Relaxed structures from a DFT study of a free-standing (100) film of 6 cation layers cut from rutile (P42/mnm) TiO2; in-plane lattice relaxed, with areas as cut, bare

They can include metastable forms, forms that only their symmetry keeps from distorting, and reference structures, such as a clean host or a free molecule. Many lattices were held, and may come from another functional. Learned potentials proposed many of the starting structures, and made any amorphous part.

A film (12 O and 6 Ti atoms), relaxed in r2SCAN+rVV10 with the lattice free:
18
Lattice="2.9286 0.0011 0 0.0016 4.6881 0 0 0 27.3" pbc="T T F"
O 1.468 4.05 7.004
Ti 0.003 4.521 7.997
O 1.467 1.024 8.803
O 0.002 3.269 9.332
Ti 1.466 2.223 10.211
O 0.002 1.439 11.131
O 1.468 3.794 11.602
Ti 2.928 4.581 12.529
O 1.467 0.886 13.423
O 0.003 3.229 13.876
Ti 1.463 2.237 14.769
O 0.002 1.45 15.696
O 1.468 3.784 16.167
Ti 0.003 4.567 17.087
O 1.466 0.926 17.968
O 0.003 3.368 18.495
Ti 1.466 2.179 19.302
O 0.003 1.71 20.296
